Relaxed point defects in ScPt3 (P63/mmc)

Each is one defect in a periodic cell, named by the atoms that it adds and removes. Nearby atoms may have rearranged, and its site needn't be the most stable one. Unless it was free, the lattice is the bulk crystal's, which may come from another functional.

One Sc vacancy (Pt36Sc11), relaxed in r2SCAN:
47
Lattice="8.4653 4.8875 0 -8.4653 4.8875 0 28.2177 0 9.2249" pbc="T T T"
Sc 2.822 8.146 1.149
Pt 4.253 0.803 1.153
Pt 2.781 3.273 1.155
Sc 5.644 3.258 1.157
Pt 8.465 3.282 1.153
Pt -1.403 5.659 1.155
Pt 1.403 5.659 1.151
Pt 4.212 5.69 1.153
Pt 7.088 5.73 1.155
Pt 9.843 5.73 1.151
Pt 5.684 8.161 1.151
Pt 15.538 4.058 3.438
Pt 8.469 6.54 3.438
Pt 9.854 8.952 3.438
Sc 8.466 1.633 3.46
Pt 11.278 1.603 3.453
Pt 4.202 4.085 3.455
Pt 7.08 4.094 3.455
Pt 9.858 4.094 3.453
Pt 12.725 4.078 3.453
Sc 5.64 6.516 3.46
Sc 11.29 6.514 3.46
Pt 14.114 6.484 3.455
Pt 18.316 0.8 5.766
Pt 14.109 3.288 5.766
Sc 16.931 3.258 5.775
Pt 19.75 3.282 5.758
Sc 22.574 3.258 5.766
Pt 12.717 5.688 5.774
Pt 15.501 5.688 5.758
Pt 18.367 5.687 5.766
Pt 21.142 5.693 5.774
Pt 24.007 5.693 5.758
Sc 19.752 8.146 5.756
Pt 16.933 8.169 5.774
Pt 22.569 1.596 8.076
Sc 25.393 1.626 8.071
Pt 18.36 4.094 8.079
Pt 21.137 4.094 8.076
Pt 24.016 4.085 8.076
Pt 26.829 4.064 8.093
Pt 29.61 4.058 8.093
Pt 19.749 6.54 8.093
Sc 22.578 6.516 8.071
Pt 25.405 6.491 8.079
Sc 28.217 6.52 8.071
Pt 23.958 8.966 8.079
